Relaxed point defects in AsY2Te2Rb (P-3m1)

Each is one defect in a periodic cell, named by the atoms that it adds and removes. Nearby atoms may have rearranged, and its site needn't be the most stable one. Unless it was free, the lattice is the bulk crystal's, which may come from another functional.

As in place of one Rb atom (As10Rb8Te18Y18, charge +1, atomic moments summing to 0.5 μB), relaxed in r2SCAN+rVV10:
54
Lattice="-12.9262 0 0 -6.4631 -11.1945 0 -6.4631 3.7315 11.9386" pbc="T T T"
As -12.924 -7.462 0.03
Y -15.138 -8.745 1.648
Y -10.724 -8.739 1.645
Y -6.469 -8.733 1.588
Y -8.62 -4.98 1.591
Y -4.312 -4.979 1.589
Y -12.926 -4.919 1.647
Y -10.792 -1.242 1.584
Y -6.465 -1.247 1.588
Y -2.141 -1.24 1.584
Te -15.083 -6.22 3.347
Te -6.462 -6.217 3.333
Te -8.613 -2.489 3.332
Te -4.315 -2.492 3.332
Te -17.288 -9.986 3.362
Te -8.571 -9.984 3.361
Te -12.925 -9.95 3.354
Te -10.767 -6.218 3.358
Te -12.928 -2.426 3.366
Rb -17.236 -7.505 5.866
Rb -12.917 -7.464 5.949
Rb -8.596 -7.514 5.871
Rb -15.056 -3.709 5.87
Rb -10.802 -3.695 5.87
Rb -6.463 -3.734 5.912
Rb -8.649 0.013 5.869
Rb -4.276 0.003 5.872
As -12.926 0 7.691
Te -21.524 -4.97 8.514
Te -17.26 -4.971 8.517
Te -12.924 -4.949 8.501
Te -19.396 -1.274 8.52
Te -15.177 -1.304 8.457
Te -10.674 -1.272 8.46
Te -17.205 2.471 8.502
Te -8.63 2.475 8.501
Te -12.898 2.584 8.464
Y -23.699 -6.221 10.266
Y -15.08 -6.216 10.261
Y -12.928 -2.515 10.326
Y -19.384 1.239 10.264
Y -15.099 1.251 10.325
Y -10.733 1.265 10.336
Y -19.397 -6.137 10.389
Y -21.476 -2.538 10.387
Y -17.307 -2.53 10.392
As -21.539 -7.466 11.887
As -17.235 -7.456 11.895
As -12.926 -7.466 11.863
As -15.082 -3.731 11.888
As -10.77 -3.731 11.891
As -17.229 -0.007 11.888
As -12.922 -0.001 11.852
As -8.611 -0.009 11.898

Rb in place of one Te atom (As9Rb10Te17Y18, charge +3), relaxed in r2SCAN+rVV10:
54
Lattice="-12.9262 0 0 -6.4631 -11.1945 0 -6.4631 3.7315 11.9386" pbc="T T T"
As -10.772 -11.182 0.017
As -17.233 -7.503 0.047
As -15.068 -3.739 0.018
As -6.472 -3.739 0.018
As -12.899 0.01 0.035
As -15.117 -11.174 0.053
Y -14.848 -8.573 1.349
Y -6.691 -8.577 1.343
Y -10.77 -1.514 1.342
Y -10.77 -8.717 1.649
Y -4.31 -4.98 1.626
Y -6.467 -1.244 1.625
Y -2.153 -1.242 1.624
Y -12.937 -4.971 1.653
Y -8.61 -4.973 1.651
Te -13.063 -9.92 3.386
Te -8.473 -9.92 3.385
Te -15.131 -6.356 3.395
Te -6.423 -6.357 3.38
Te -10.773 -6.217 3.397
Te -4.309 -2.486 3.401
Te -12.827 -2.368 3.387
Te -8.715 -2.386 3.382
Rb -17.246 -9.97 3.684
Rb -6.496 -3.751 5.922
Rb -15.044 -3.75 5.922
Rb -4.306 0.034 5.926
Rb -12.892 -7.442 5.999
Rb -8.653 -7.443 5.998
Rb -10.772 -3.772 6.001
Rb -17.235 -7.277 6.132
Rb -13.095 -0.095 6.144
Rb -8.448 -0.1 6.135
Te -17.236 -4.947 8.541
Te -19.36 -1.267 8.546
Te -15.105 -1.264 8.549
Te -10.768 -1.227 8.534
Te -12.91 2.477 8.537
Te -8.632 2.475 8.528
Te -21.529 -4.971 8.563
Te -12.939 -4.968 8.564
Te -17.231 2.465 8.561
Y -23.695 -6.221 10.306
Y -19.353 -6.233 10.269
Y -15.106 -6.239 10.269
Y -21.538 -2.451 10.27
Y -17.23 -2.489 10.253
Y -12.918 -2.452 10.27
Y -19.417 1.228 10.267
Y -15.046 1.227 10.269
Y -10.767 1.246 10.347
As -19.306 -3.684 11.887
As -15.163 -3.687 11.882
As -17.239 -0.101 11.883

Rb in place of one As atom (As8Rb10Te18Y18, charge +4), relaxed in r2SCAN+rVV10:
54
Lattice="-12.9262 0 0 -6.4631 -11.1945 0 -6.4631 3.7315 11.9386" pbc="T T T"
As -6.465 -3.734 0.008
Y -15.051 -8.692 1.628
Y -10.798 -8.694 1.624
Y -12.928 -5.004 1.624
Y -8.634 -4.985 1.595
Y -4.299 -4.982 1.597
Y -6.464 -1.232 1.597
Y -6.46 -8.278 1.811
Y -10.399 -1.455 1.806
Y -2.531 -1.46 1.806
Te -17.337 -10.009 3.185
Te -8.504 -10.013 3.175
Te -12.925 -2.354 3.17
Te -12.924 -9.961 3.393
Te -15.089 -6.21 3.39
Te -10.769 -6.215 3.39
Te -6.467 -6.039 3.523
Te -8.465 -2.58 3.52
Te -4.46 -2.573 3.525
Rb -10.901 -3.734 5.95
Rb -6.465 -3.731 5.95
Rb -12.923 0.002 5.933
Rb -17.174 -7.567 5.951
Rb -8.682 -7.571 5.951
Rb -12.927 -7.467 5.968
Rb -14.95 -3.729 5.951
Rb -8.677 0.102 5.951
Rb -4.243 0.108 5.953
Te -21.391 -4.89 8.377
Te -17.388 -4.883 8.381
Te -19.383 -1.423 8.382
Te -15.082 -1.25 8.513
Te -10.762 -1.253 8.51
Te -12.926 2.497 8.51
Te -12.925 -5.107 8.731
Te -17.346 2.548 8.732
Te -8.514 2.543 8.719
Y -23.32 -6.003 10.098
Y -15.454 -6.007 10.092
Y -19.39 0.812 10.095
Y -19.386 -6.232 10.306
Y -21.552 -2.48 10.306
Y -17.217 -2.479 10.308
Y -12.923 -2.459 10.279
Y -15.051 1.228 10.279
Y -10.8 1.227 10.276
As -21.555 -7.462 11.922
As -17.221 -7.465 11.919
Rb -12.929 -7.46 11.917
As -19.386 -3.73 11.895
As -15.071 -3.749 11.921
As -10.778 -3.749 11.923
As -17.242 0.015 11.92
As -8.61 0.016 11.919

Rb in place of one Y atom (As9Rb10Te18Y17, charge -2), relaxed in r2SCAN+rVV10:
54
Lattice="-12.9262 0 0 -6.4631 -11.1945 0 -6.4631 3.7315 11.9386" pbc="T T T"
Y -15.108 -8.715 1.628
Y -10.754 -8.712 1.623
Y -12.93 -4.978 1.583
Y -8.608 -4.994 1.62
Y -4.332 -5 1.623
Y -10.782 -1.225 1.625
Y -6.465 -1.247 1.616
Y -2.148 -1.22 1.622
Rb -6.468 -8.706 1.821
Te -12.927 -9.95 3.371
Te -15.07 -6.208 3.392
Te -10.788 -6.209 3.394
Te -12.932 -2.503 3.392
Te -8.615 -2.49 3.372
Te -4.309 -2.49 3.368
Te -6.468 -5.934 3.551
Te -10.533 1.104 3.554
Te -2.401 1.106 3.552
Rb -17.256 -7.473 5.921
Rb -8.593 -7.476 5.921
Rb -12.929 0.023 5.921
Rb -12.926 -7.48 5.952
Rb -15.095 -3.723 5.953
Rb -10.759 -3.725 5.952
Rb -6.464 -3.608 6.028
Rb -8.509 -0.058 6.03
Rb -4.423 -0.06 6.027
Te -21.55 -5 8.512
Te -17.229 -4.996 8.513
Te -12.923 -4.976 8.518
Te -15.066 -1.241 8.512
Te -10.792 -1.24 8.511
Te -17.22 2.503 8.509
Te -12.925 2.488 8.524
Te -8.631 2.503 8.51
Te -19.385 -1.243 8.559
Y -19.39 -6.211 10.304
Y -15.057 -6.203 10.348
Y -21.543 -2.487 10.3
Y -17.236 -2.489 10.305
Y -19.39 1.247 10.302
Y -15.086 1.243 10.301
Y -10.765 1.242 10.304
Y -23.723 -6.205 10.355
Y -12.928 -2.514 10.353
As -21.543 -7.464 11.914
As -17.236 -7.463 11.915
As -23.59 -3.67 11.858
As -19.393 -3.739 11.927
As -15.189 -3.668 11.858
As -17.23 0.004 11.927
As -12.927 0.003 11.914
As -8.624 0.002 11.926
As -19.388 3.607 11.86

Y in place of one Te atom (As9Rb9Te17Y19, charge +1, atomic moments summing to 1.3 μB), relaxed in r2SCAN+rVV10:
54
Lattice="-12.9262 0 0 -6.4631 -11.1945 0 -6.4631 3.7315 11.9386" pbc="T T T"
As -10.775 -11.16 0.039
As -12.916 -7.468 0.049
As -15.067 -3.706 0.027
As -6.477 -3.71 0.023
As -8.622 -7.485 0.058
Y -10.782 -1.408 1.126
Y -6.437 -8.697 1.538
Y -15.084 -8.642 1.526
Y -12.908 -4.965 1.62
Y -8.627 -4.975 1.625
Y -4.309 -4.949 1.628
Y -6.474 -1.202 1.602
Y -2.149 -1.196 1.606
Y -10.779 -8.71 1.681
Te -8.508 -9.931 3.45
Te -15.09 -6.205 3.397
Te -10.775 -6.181 3.431
Te -6.455 -6.237 3.383
Te -4.314 -2.442 3.389
Te -12.766 -2.259 3.397
Te -8.752 -2.325 3.382
Te -13.097 -9.941 3.455
Y -10.662 0.091 3.695
Rb -17.228 -7.489 5.945
Rb -15.058 -3.705 5.931
Rb -6.475 -3.725 5.932
Rb -21.533 -7.419 5.997
Rb -12.936 -7.422 5.993
Rb -10.766 -3.752 6.036
Rb -4.316 0.015 5.963
Rb -13.17 -0.004 6.268
Rb -8.375 -0.024 6.294
Te -17.236 -5.006 8.49
Te -12.945 -4.943 8.543
Te -17.231 2.477 8.532
Te -21.521 -4.944 8.554
Te -19.317 -1.321 8.601
Te -15.135 -1.309 8.595
Te -10.77 -1.226 8.564
Te -12.899 2.527 8.561
Te -8.644 2.523 8.557
Y -23.702 -6.183 10.264
Y -19.375 -6.183 10.33
Y -15.104 -6.184 10.316
Y -17.226 -2.59 10.348
Y -21.535 -2.463 10.333
Y -12.938 -2.466 10.335
Y -19.426 1.23 10.263
Y -15.048 1.234 10.275
Y -10.78 1.27 10.351
As -21.531 -7.436 11.896
As -12.96 -7.446 11.858
As -10.775 -3.709 11.937
As -17.233 -0.142 11.853

Y in place of one Te atom (As9Rb9Te17Y19, charge +3, atomic moments summing to 1.2 μB), relaxed in r2SCAN+rVV10:
54
Lattice="-12.9262 0 0 -6.4631 -11.1945 0 -6.4631 3.7315 11.9386" pbc="T T T"
As -10.731 -11.17 0.028
As -12.933 -7.467 0.012
As -15.034 -3.715 0.03
As -6.433 -3.719 0.007
As -12.796 0.072 0.292
Y -6.574 -8.32 1.293
Y -10.493 -1.533 1.326
Y -15.017 -8.673 1.564
Y -10.8 -8.662 1.609
Y -12.901 -5.02 1.613
Y -8.595 -4.97 1.633
Y -4.272 -4.943 1.64
Y -2.223 -1.287 1.588
Y -6.41 -1.232 1.64
Y -12.241 0.429 3.18
Te -12.951 -9.92 3.403
Te -8.541 -9.862 3.407
Te -15.066 -6.25 3.404
Te -10.749 -6.204 3.405
Te -6.408 -6.247 3.421
Te -12.798 -2.44 3.414
Te -8.592 -2.449 3.426
Te -4.258 -2.461 3.45
Rb -17.15 -7.469 5.984
Rb -21.545 -7.398 6.027
Rb -12.87 -7.436 6.008
Rb -15.023 -3.771 5.981
Rb -10.71 -3.772 6.03
Rb -19.36 -3.724 5.984
Rb -8.606 0.075 5.971
Rb -4.325 0.062 5.981
Rb -13.087 -0.109 6.347
Te -17.203 -5.016 8.514
Te -19.409 -1.201 8.513
Te -10.71 -1.216 8.538
Te -12.863 2.516 8.536
Te -21.503 -4.963 8.58
Te -12.889 -4.976 8.617
Te -15.159 -1.291 8.573
Te -17.212 2.51 8.61
Te -8.554 2.517 8.597
Y -17.314 -2.531 10.234
Y -12.892 -2.404 10.245
Y -14.993 1.227 10.247
Y -19.341 -6.202 10.298
Y -15.084 -6.19 10.317
Y -21.501 -2.462 10.296
Y -19.359 1.227 10.32
Y -10.731 1.263 10.326
Y -23.633 -6.19 10.352
As -21.458 -7.45 11.936
As -23.638 -3.668 11.932
As -15.198 -3.647 11.856
As -17.212 -0.133 11.864

Y in place of one Te atom (As9Rb9Te17Y19, charge +5), loosely relaxed in r2SCAN+rVV10:
54
Lattice="-12.9262 0 0 -6.4631 -11.1945 0 -6.4631 3.7315 11.9386" pbc="T T T"
As -10.729 -11.162 0.046
As -15.02 -3.73 0.046
As -6.438 -3.728 0.043
As -15.019 -11.175 0.056
As -17.173 -7.432 0.052
As -12.766 0.076 0.346
Y -6.642 -8.28 1.259
Y -10.485 -1.638 1.26
Y -14.901 -8.615 1.527
Y -10.812 -8.66 1.629
Y -12.895 -5.049 1.63
Y -2.282 -1.329 1.598
Y -8.598 -4.97 1.655
Y -4.269 -4.952 1.665
Y -6.414 -1.232 1.664
Y -12.335 0.329 3.038
Te -12.954 -9.911 3.425
Te -8.496 -9.876 3.442
Te -15.057 -6.272 3.424
Te -6.404 -6.323 3.442
Te -10.733 -6.208 3.434
Te -12.795 -2.435 3.446
Te -8.666 -2.391 3.444
Te -4.269 -2.471 3.49
Rb -17.14 -7.461 6.026
Rb -12.861 -7.431 6.037
Rb -15.009 -3.783 6.007
Rb -6.47 -3.747 5.965
Rb -8.559 0.069 6.026
Rb -4.311 0.069 6.005
Rb -21.565 -7.41 6.062
Rb -10.727 -3.789 6.065
Rb -13.05 -0.082 6.331
Te -17.228 -5.02 8.503
Te -19.411 -1.234 8.5
Te -10.701 -1.212 8.545
Te -12.856 2.512 8.546
Te -21.497 -4.966 8.591
Te -12.888 -4.99 8.644
Te -15.129 -1.287 8.568
Te -17.209 2.504 8.645
Te -8.56 2.508 8.615
Y -17.304 -2.538 10.196
Y -12.872 -2.398 10.237
Y -14.968 1.223 10.24
Y -19.346 -6.222 10.301
Y -15.125 -6.187 10.282
Y -21.514 -2.466 10.294
Y -19.373 1.171 10.278
Y -10.732 1.256 10.344
Y -23.605 -6.179 10.354
As -19.356 -3.721 11.928
As -15.209 -3.638 11.855
As -17.211 -0.175 11.853

Y in place of one Te atom (As9Rb9Te17Y19, charge +2, atomic moments summing to 0.7 μB), loosely relaxed in r2SCAN+rVV10:
54
Lattice="-12.9262 0 0 -6.4631 -11.1945 0 -6.4631 3.7315 11.9386" pbc="T T T"
As -10.779 -11.154 0.04
As -15.064 -3.706 0.03
As -6.48 -3.709 0.024
As -12.919 -7.47 0.054
As -8.624 -7.483 0.061
Y -10.776 -1.418 1.103
Y -6.433 -8.676 1.546
Y -15.104 -8.641 1.517
Y -12.916 -4.973 1.625
Y -8.622 -4.984 1.628
Y -4.313 -4.943 1.633
Y -6.465 -1.203 1.605
Y -2.158 -1.188 1.614
Y -10.782 -8.71 1.693
Te -8.501 -9.927 3.45
Te -15.091 -6.212 3.392
Te -10.776 -6.177 3.424
Te -6.459 -6.229 3.388
Te -4.312 -2.443 3.392
Te -12.763 -2.25 3.391
Te -8.751 -2.316 3.376
Te -13.115 -9.943 3.451
Y -10.663 0.069 3.757
Rb -17.227 -7.486 5.938
Rb -15.05 -3.708 5.924
Rb -6.481 -3.72 5.931
Rb -12.931 -7.419 5.992
Rb -8.615 -7.415 5.996
Rb -10.771 -3.758 6.037
Rb -4.32 0.023 5.96
Rb -13.179 0.004 6.266
Rb -8.349 -0.036 6.304
Te -17.239 -5.01 8.491
Te -17.234 2.477 8.545
Te -21.522 -4.942 8.554
Te -12.95 -4.942 8.551
Te -19.314 -1.329 8.611
Te -15.141 -1.313 8.597
Te -10.774 -1.214 8.559
Te -12.896 2.535 8.563
Te -8.645 2.528 8.557
Y -19.438 1.223 10.245
Y -15.025 1.222 10.238
Y -23.7 -6.177 10.254
Y -19.367 -6.18 10.316
Y -15.099 -6.187 10.317
Y -17.217 -2.606 10.334
Y -21.541 -2.463 10.328
Y -12.926 -2.47 10.326
Y -10.767 1.267 10.351
As -21.536 -7.439 11.897
As -12.954 -7.449 11.881
As -10.778 -3.704 11.93
As -17.237 -0.144 11.853

Y in place of one Te atom (As9Rb9Te17Y19, charge +4, atomic moments summing to 0.4 μB), loosely relaxed in r2SCAN+rVV10:
54
Lattice="-12.9262 0 0 -6.4631 -11.1945 0 -6.4631 3.7315 11.9386" pbc="T T T"
As -10.726 -11.167 0.04
As -12.938 -7.482 0.034
As -17.177 -7.404 0.014
As -15.023 -3.724 0.041
As -6.427 -3.724 0.02
As -8.535 0.002 0.019
As -12.788 0.071 0.32
Y -6.577 -8.277 1.305
Y -10.46 -1.578 1.315
Y -15.028 -8.686 1.605
Y -10.813 -8.665 1.627
Y -12.901 -5.05 1.625
Y -8.592 -4.974 1.64
Y -2.268 -1.322 1.597
Y -4.266 -4.946 1.657
Y -6.409 -1.237 1.656
Y -12.344 0.333 3.055
Te -12.936 -9.924 3.421
Te -15.053 -6.251 3.422
Te -10.742 -6.211 3.415
Te -6.421 -6.249 3.433
Te -8.612 -2.452 3.435
Te -8.533 -9.868 3.457
Te -12.802 -2.466 3.462
Te -4.261 -2.467 3.481
Rb -17.153 -7.504 5.967
Rb -21.552 -7.408 6.048
Rb -12.866 -7.438 6.026
Rb -15.017 -3.781 6.006
Rb -19.374 -3.735 5.987
Rb -8.614 0.083 5.964
Rb -4.312 0.065 6.004
Rb -10.719 -3.784 6.052
Rb -13.039 -0.085 6.326
Te -17.213 -5.026 8.514
Te -19.407 -1.219 8.511
Te -10.695 -1.214 8.539
Te -12.851 2.515 8.536
Te -21.499 -4.965 8.587
Te -12.883 -4.99 8.621
Te -15.141 -1.291 8.571
Te -17.215 2.508 8.622
Te -8.556 2.511 8.599
Y -17.309 -2.542 10.24
Y -12.872 -2.404 10.238
Y -14.973 1.229 10.239
Y -19.348 -6.216 10.311
Y -15.097 -6.194 10.302
Y -21.506 -2.47 10.307
Y -19.368 1.198 10.3
Y -10.726 1.26 10.335
Y -23.613 -6.184 10.354
As -15.181 -3.662 11.88
As -17.212 -0.134 11.879

Y in place of one As atom (As8Rb9Te18Y19, charge +2, atomic moments summing to 1.4 μB), relaxed in r2SCAN+rVV10:
54
Lattice="-12.9262 0 0 -6.4631 -11.1945 0 -6.4631 3.7315 11.9386" pbc="T T T"
Y -12.793 0.085 0.999
Y -15.066 -8.699 1.584
Y -10.803 -8.701 1.58
Y -12.936 -5.007 1.581
Y -8.63 -4.985 1.591
Y -4.309 -4.987 1.598
Y -6.473 -1.241 1.599
Y -2.584 -1.487 1.672
Y -6.491 -8.154 1.763
Y -10.312 -1.549 1.757
Te -8.493 -10.018 3.141
Te -12.928 -2.34 3.13
Te -17.321 -9.997 3.206
Te -12.932 -9.944 3.38
Te -15.079 -6.224 3.38
Te -10.789 -6.226 3.377
Te -4.481 -2.587 3.532
Te -6.472 -5.976 3.588
Te -8.41 -2.617 3.583
Rb -8.668 -7.536 5.932
Rb -14.988 -3.741 5.934
Rb -10.868 -3.738 5.928
Rb -12.934 -0.004 5.923
Rb -8.653 0.069 5.949
Rb -4.273 0.074 5.935
Rb -17.19 -7.528 5.952
Rb -12.935 -7.474 5.975
Rb -19.334 -3.699 6.159
Te -21.516 -4.961 8.463
Te -17.227 -4.997 8.526
Te -15.092 -1.257 8.48
Te -10.775 -1.261 8.483
Te -19.4 -1.222 8.524
Te -12.938 2.49 8.483
Te -12.933 -5.026 8.592
Te -17.28 2.499 8.596
Te -8.58 2.503 8.608
Y -23.552 -6.135 10.191
Y -10.807 1.222 10.245
Y -19.394 -6.222 10.275
Y -15.173 -6.172 10.294
Y -21.547 -2.489 10.273
Y -17.232 -2.488 10.279
Y -12.935 -2.465 10.258
Y -19.391 1.138 10.306
Y -15.062 1.22 10.256
As -19.395 -3.735 11.894
As -15.095 -3.686 11.917
As -10.785 -3.722 11.914
As -8.667 -0.053 11.904
As -17.196 -0.046 11.914
As -12.933 -0.006 11.928
As -15.081 3.714 11.912
As -10.848 3.716 11.904

Y in place of one As atom (As8Rb9Te18Y19, charge +4), relaxed in r2SCAN+rVV10:
54
Lattice="-12.9262 0 0 -6.4631 -11.1945 0 -6.4631 3.7315 11.9386" pbc="T T T"
Y -15.008 -8.667 1.542
Y -10.843 -8.669 1.535
Y -12.927 -5.057 1.537
Y -8.636 -4.986 1.56
Y -4.294 -4.981 1.567
Y -6.46 -1.232 1.567
Y -12.91 0.013 1.558
Y -6.471 -8.061 1.68
Y -10.217 -1.573 1.677
Y -2.697 -1.556 1.667
Te -17.296 -9.983 3.183
Te -8.555 -9.988 3.167
Te -12.928 -2.408 3.164
Te -12.923 -9.949 3.359
Te -15.077 -6.218 3.361
Te -10.781 -6.224 3.352
Te -6.46 -5.976 3.565
Te -8.406 -2.605 3.564
Te -4.497 -2.597 3.561
Rb -17.165 -7.507 5.96
Rb -12.925 -7.469 5.958
Rb -8.686 -7.502 5.956
Rb -14.999 -3.771 5.961
Rb -10.854 -3.77 5.953
Rb -12.931 0.002 5.968
Rb -8.628 0.084 5.954
Rb -4.306 0.079 5.959
Rb -19.381 -3.726 6.2
Te -21.578 -4.997 8.521
Te -17.202 -5.003 8.531
Te -15.093 -1.256 8.465
Te -10.761 -1.259 8.464
Te -19.395 -1.202 8.526
Te -12.929 2.502 8.464
Te -12.926 -5.025 8.595
Te -17.271 2.503 8.597
Te -8.582 2.503 8.588
Y -19.387 -6.222 10.233
Y -21.545 -2.486 10.232
Y -17.227 -2.485 10.232
Y -12.923 -2.447 10.215
Y -15.04 1.222 10.214
Y -10.807 1.222 10.212
Y -23.633 -6.183 10.27
Y -15.132 -6.192 10.272
Y -19.39 1.181 10.273
As -19.392 -3.732 11.853
As -15.087 -3.697 11.908
As -10.768 -3.7 11.911
As -17.209 -0.024 11.906
As -12.93 -0.005 11.917
As -8.649 -0.028 11.901
As -15.048 3.718 11.91
As -10.814 3.716 11.902

Y in place of one As atom (As8Rb9Te18Y19, charge +6), relaxed in r2SCAN+rVV10:
54
Lattice="-12.9262 0 0 -6.4631 -11.1945 0 -6.4631 3.7315 11.9386" pbc="T T T"
As -10.58 -3.922 0.01
As -17.362 -7.685 0.124
As -8.482 -7.672 0.143
As -6.469 -3.805 0.105
Y -6.433 -10.226 0.355
Y -2.774 -1.4 1.43
Y -12.946 -5.14 1.539
Y -10.127 -1.405 1.508
Y -15.01 -8.733 1.619
Y -10.873 -8.732 1.632
Y -8.63 -4.991 1.745
Y -4.292 -4.991 1.722
Y -6.466 -1.266 1.69
Te -12.917 -1.86 1.761
Y -6.448 -7.959 2.271
Te -8.439 -10.09 2.992
Te -17.394 -10.085 3.058
Te -15.027 -6.252 3.424
Te -10.852 -6.253 3.415
Te -12.937 -9.993 3.473
Te -4.316 -2.52 3.545
Te -8.572 -2.54 3.595
Te -6.451 -5.759 3.922
Rb -12.939 -0.145 5.846
Rb -17.085 -7.628 6.028
Rb -8.749 -7.638 5.977
Rb -14.896 -3.816 5.969
Rb -10.979 -3.805 5.958
Rb -17.125 0.109 6.027
Rb -12.947 -7.557 6.114
Rb -6.42 -3.246 6.07
Rb -8.708 0.143 6.082
Te -21.405 -4.861 8.23
Te -17.374 -4.859 8.276
Te -12.934 2.402 8.436
Te -15.014 -1.379 8.51
Te -10.835 -1.383 8.498
Te -19.382 -1.211 8.638
Te -17.35 2.465 8.891
Te -12.935 -5.308 9.036
Te -8.49 2.484 9.009
Y -19.399 -6.212 10.11
Y -23.188 -6.089 10.06
Y -15.599 -6.058 10.128
Y -14.98 1.087 10.249
Y -10.904 1.068 10.238
Y -21.563 -2.514 10.259
Y -17.202 -2.5 10.283
Y -12.926 -2.546 10.397
Y -19.35 0.957 10.547
As -21.37 -7.44 11.83
As -17.474 -7.433 11.832
As -19.397 -3.778 11.856
As -8.797 -0.21 11.929

Y in place of one As atom (As8Rb9Te18Y19, charge +3, atomic moments summing to 0.8 μB), relaxed in r2SCAN+rVV10:
54
Lattice="-12.9262 0 0 -6.4631 -11.1945 0 -6.4631 3.7315 11.9386" pbc="T T T"
Y -12.939 0.037 1.063
Y -15.049 -8.693 1.588
Y -10.813 -8.691 1.569
Y -12.932 -5.019 1.574
Y -8.628 -4.977 1.579
Y -4.293 -4.983 1.584
Y -6.462 -1.238 1.588
Y -2.63 -1.532 1.695
Y -6.448 -8.12 1.782
Y -10.28 -1.524 1.775
Te -8.498 -10.019 3.144
Te -12.929 -2.338 3.132
Te -17.344 -10.009 3.173
Te -12.92 -9.949 3.376
Te -15.074 -6.218 3.378
Te -10.778 -6.222 3.366
Te -4.486 -2.597 3.546
Te -6.456 -5.947 3.583
Te -8.387 -2.61 3.58
Rb -17.181 -7.533 5.945
Rb -8.671 -7.524 5.943
Rb -14.983 -3.748 5.947
Rb -10.866 -3.746 5.939
Rb -12.926 0 5.938
Rb -8.653 0.079 5.939
Rb -4.274 0.075 5.945
Rb -12.925 -7.47 5.965
Rb -19.363 -3.706 6.172
Te -21.536 -4.976 8.491
Te -17.243 -4.979 8.511
Te -15.088 -1.257 8.485
Te -10.765 -1.264 8.481
Te -19.395 -1.237 8.514
Te -12.934 2.497 8.48
Te -12.929 -5.034 8.606
Te -17.281 2.499 8.602
Te -8.584 2.501 8.594
Y -23.566 -6.152 10.226
Y -15.199 -6.165 10.239
Y -12.924 -2.462 10.248
Y -15.054 1.227 10.249
Y -10.81 1.219 10.234
Y -19.392 -6.225 10.271
Y -21.545 -2.492 10.267
Y -17.224 -2.482 10.277
Y -19.402 1.12 10.255
As -19.389 -3.733 11.886
As -15.07 -3.711 11.928
As -10.776 -3.718 11.919
As -17.213 -0.006 11.921
As -12.93 -0.007 11.926
As -8.657 -0.043 11.902
As -15.064 3.715 11.918
As -10.82 3.712 11.907

Y in place of one As atom (As8Rb9Te18Y19, charge +5, atomic moments summing to 0.6 μB), loosely relaxed in r2SCAN+rVV10:
54
Lattice="-12.9262 0 0 -6.4631 -11.1945 0 -6.4631 3.7315 11.9386" pbc="T T T"
As -17.291 -7.578 0.01
As -10.502 -3.936 0.043
Y -6.38 -10.818 0.083
As -8.611 -7.345 0.119
As -6.47 -3.765 0.092
Y -2.723 -1.419 1.278
Y -10.199 -1.37 1.518
Y -15.049 -8.727 1.603
Y -12.992 -5.205 1.626
Y -10.894 -8.695 1.66
Y -4.318 -5.006 1.722
Y -6.465 -1.221 1.68
Y -8.589 -4.962 1.802
Y -6.466 -8.092 1.935
Te -12.939 -2.129 2.127
Te -8.437 -10.126 2.856
Te -17.406 -10.053 3.061
Te -12.955 -9.94 3.485
Te -15.072 -6.278 3.477
Te -10.842 -6.244 3.48
Te -4.29 -2.488 3.459
Te -8.564 -2.487 3.591
Te -6.445 -5.978 3.786
Rb -12.967 -0.119 5.749
Rb -14.892 -3.754 5.922
Rb -10.998 -3.741 5.928
Rb -21.664 -7.694 5.964
Rb -17.117 -7.642 5.999
Rb -6.366 -3.423 5.977
Rb -17.136 0.139 5.979
Rb -8.726 0.153 6.005
Rb -12.991 -7.551 6.17
Te -21.415 -4.895 8.196
Te -17.313 -4.894 8.29
Te -12.887 2.405 8.431
Te -15.024 -1.298 8.458
Te -10.824 -1.288 8.451
Te -19.396 -1.219 8.513
Te -12.957 -5.213 8.929
Te -17.429 2.488 8.984
Te -8.294 2.673 9.9
Y -19.392 -6.195 10.116
Y -23.207 -6.017 10.073
Y -21.566 -2.534 10.213
Y -17.194 -2.475 10.253
Y -12.939 -2.487 10.345
Y -14.986 1.136 10.258
Y -10.94 1.06 10.306
Y -15.555 -5.764 10.355
Y -19.225 0.698 10.662
As -21.39 -7.419 11.826
As -19.393 -3.758 11.837
As -17.556 -7.357 11.88
As -8.804 -0.337 11.928

Y in place of one Rb atom (As9Rb8Te18Y19, charge +2), relaxed in r2SCAN+rVV10:
54
Lattice="-12.9262 0 0 -6.4631 -11.1945 0 -6.4631 3.7315 11.9386" pbc="T T T"
As -12.923 -7.465 0.003
As -12.924 -0.002 0.022
Y -8.608 -4.974 1.603
Y -4.321 -4.972 1.599
Y -6.463 -1.262 1.599
Y -15.135 -8.743 1.656
Y -10.728 -8.738 1.659
Y -6.467 -8.725 1.664
Y -12.929 -4.926 1.652
Y -10.784 -1.244 1.657
Y -2.142 -1.24 1.661
Te -12.929 -9.945 3.344
Te -15.072 -6.224 3.341
Te -10.778 -6.22 3.346
Te -6.461 -6.208 3.372
Te -8.607 -2.493 3.372
Te -4.317 -2.494 3.371
Te -17.331 -10.01 3.571
Te -8.517 -10.011 3.579
Te -12.924 -2.366 3.576
Rb -12.923 -7.466 5.943
Rb -17.184 -7.37 5.928
Rb -8.661 -7.368 5.93
Rb -15.14 -3.832 5.929
Rb -10.71 -3.826 5.934
Rb -8.511 -0.005 5.933
Rb -4.418 -0.008 5.932
Rb -6.461 -3.734 5.954
Y -12.933 -0.01 6.45
Te -14.989 -1.198 8.317
Te -10.86 -1.191 8.327
Te -12.919 2.39 8.322
Te -12.918 -4.978 8.516
Te -17.233 2.484 8.517
Te -8.613 2.48 8.519
Te -21.529 -4.97 8.555
Te -17.245 -4.971 8.554
Te -19.388 -1.259 8.556
Y -23.705 -6.228 10.299
Y -19.388 -6.193 10.331
Y -15.065 -6.226 10.299
Y -21.516 -2.502 10.331
Y -17.263 -2.505 10.334
Y -12.924 -2.53 10.311
Y -19.384 1.258 10.302
Y -15.109 1.262 10.307
Y -10.74 1.264 10.308
As -15.07 -3.73 11.913
As -10.785 -3.734 11.915
As -17.22 0.009 11.909
As -12.924 -0.003 11.853
As -8.626 0.013 11.915
As -15.082 3.717 11.911
As -10.764 3.722 11.917
